Relaxed crystal structures

Zr6Pt7Ga16 (Fm-3m), relaxed in r2SCAN:
{"group": "Fm-3m", "cell": {"a": 12.435}, "sites": [["Zr", "24e", 0.304, 0, 0], ["Pt", "4a", 0, 0, 0], ["Pt", "24d", 0, 0.25, 0.25], ["Ga", "32f", 0.1223, 0.1223, 0.1223], ["Ga", "32f", 0.3441, 0.3441, 0.3441]]}

Zr6Ni7Ga16 (Fm-3m), relaxed in r2SCAN:
{"group": "Fm-3m", "cell": {"a": 12.108}, "sites": [["Zr", "24e", 0.2929, 0, 0], ["Ni", "4b", 0.5, 0.5, 0.5], ["Ni", "24d", 0, 0.25, 0.25], ["Ga", "32f", 0.1211, 0.1211, 0.1211], ["Ga", "32f", 0.3386, 0.3386, 0.3386]]}

Ti6Pd7Al16 (I4mm), relaxed in r2SCAN:
{"group": "I4mm", "cell": {"a": 8.543, "c": 12.447}, "sites": [["Ti", "2a", 0, 0, 0.292], ["Ti", "2a", 0, 0, 0.5051], ["Ti", "8c", 0.2732, 0.2732, 0.0116], ["Pd", "2a", 0, 0, 0.0223], ["Pd", "4b", 0, 0.5, 0.0199], ["Pd", "8c", 0.2506, 0.2506, 0.2649], ["Al", "8d", 0.2551, 0, 0.1425], ["Al", "8d", 0.2414, 0, 0.8888], ["Al", "8d", 0.2969, 0, 0.3697], ["Al", "8d", 0.2557, 0, 0.6584]]}
